Relaxed crystal structures

HfNi2B2 (C2/c), relaxed in r2SCAN:
{"group": "C2/c", "cell": {"a": 9.13, "b": 4.644, "c": 7.382, "beta": 138.36}, "sites": [["Hf", "4e", 0, 0.1334, 0.25], ["Ni", "8f", 0.3232, 0.1057, 0.2841], ["B", "8f", 0.362, 0.865, 0.5505]]}

HoNi2B2 (C2/c), no spin, relaxed in r2SCAN:
{"group": "C2/c", "cell": {"a": 8.342, "b": 5.22, "c": 6.802, "beta": 126.89}, "sites": [["Ho", "4e", 0, 0.1194, 0.25], ["Ni", "8f", 0.3742, 0.0948, 0.2997], ["B", "8f", 0.3297, 0.8261, 0.4747]]}

La3Ni2Ga3 (C2/m), relaxed in r2SCAN:
{"group": "C2/m", "cell": {"a": 16.641, "b": 4.234, "c": 5.14, "beta": 100.08}, "sites": [["La", "2a", 0, 0, 0], ["La", "4i", 0.156, 0, 0.5726], ["Ni", "4i", 0.2196, 0, 0.0884], ["Ga", "2d", 0, 0.5, 0.5], ["Ga", "4i", 0.3513, 0, 0.9301]]}

La3Ni2Ga3 (Cmcm), relaxed in r2SCAN:
{"group": "Cmcm", "cell": {"a": 4.155, "b": 11.18, "c": 15.253}, "sites": [["La", "8f", 0, 0.4409, 0.1036], ["La", "4c", 0, 0.1621, 0.25], ["Ni", "8f", 0, 0.7334, 0.1117], ["Ga", "8f", 0, 0.1706, 0.0363], ["Ga", "4c", 0, 0.865, 0.25]]}

Mg2Ir6B (Fm-3m), relaxed in PBEsol:
{"group": "Fm-3m", "cell": {"a": 7.924}, "sites": [["Mg", "8c", 0.25, 0.25, 0.25], ["Ir", "24e", 0.2605, 0, 0], ["B", "4a", 0, 0, 0]]}
